Relaxed structures from a DFT study of the aqueous cleavage of the Si-O bond of Si(CH3)3-OH (a cluster model of a low-k organosilicate) by HF with H3O⁺; 3 further explicit waters, its parts already together

They can include metastable forms and fragments. Learned potentials proposed many of the starting structures.

The reactants' complex (3 C, 1 F, 20 H, 5 O and 1 Si atoms, charge +1, singlet), relaxed in B3LYP-D4 in a continuum of water:
30
pbc="F F F"
C 2.35 -1.346 -1.672
Si 0.827 -0.278 -1.71
C -0.739 -1.266 -1.571
C 0.824 0.872 -3.173
O 0.832 0.677 -0.286
F -1.046 -2.026 2.233
O -1.294 1.628 0.901
O 0.825 -0.522 2.246
O -2.87 -0.336 1.146
O -0.278 1.817 3.318
H 2.387 -1.995 -2.562
H 2.359 -1.989 -0.777
H 3.265 -0.73 -1.664
H -0.742 -1.877 -0.654
H -0.834 -1.945 -2.434
H -1.624 -0.61 -1.553
H 1.722 1.514 -3.174
H -0.066 1.522 -3.166
H 0.821 0.294 -4.112
H 0.925 -0.177 1.328
H -2.295 -1.046 1.514
H -0.953 1.793 1.838
H -0.493 1.296 0.375
H 1.535 1.344 -0.212
H -0.228 -1.387 2.239
H 0.535 0.265 2.762
H -1.964 0.828 0.97
H -3.16 -0.662 0.279
H -0.906 1.757 4.057
H 0.284 2.585 3.514

The products' complex (3 C, 1 F, 20 H, 5 O and 1 Si atoms, charge +1, singlet), relaxed in B3LYP-D4 in a continuum of water:
30
pbc="F F F"
C 1.916 -0.011 -0.547
Si 1.255 -1.339 0.567
C 2.565 -2.502 1.178
C 0.192 -0.658 1.927
O -1.579 2.405 -0.599
F 0.244 -2.265 -0.381
O -3.069 0.474 0.171
O -0.947 1.195 -2.761
O 0.454 2.907 0.926
O -1.923 -1.159 -1.723
H 2.606 0.639 0.016
H 2.467 -0.44 -1.399
H 1.099 0.617 -0.936
H 3.125 -2.947 0.339
H 3.282 -1.957 1.815
H 2.127 -3.316 1.778
H -0.625 -0.044 1.515
H -0.247 -1.461 2.541
H 0.799 -0.016 2.588
H -2.175 1.674 -0.184
H -0.783 2.574 0.015
H -2.897 0.132 1.063
H -2.731 -0.219 -0.449
H -1.202 -1.683 -1.322
H -1.243 1.991 -1.481
H 0.005 1.119 -2.931
H 0.264 3.631 1.544
H 0.709 2.157 1.488
H -1.244 0.287 -2.505
H -2.443 -1.784 -2.252
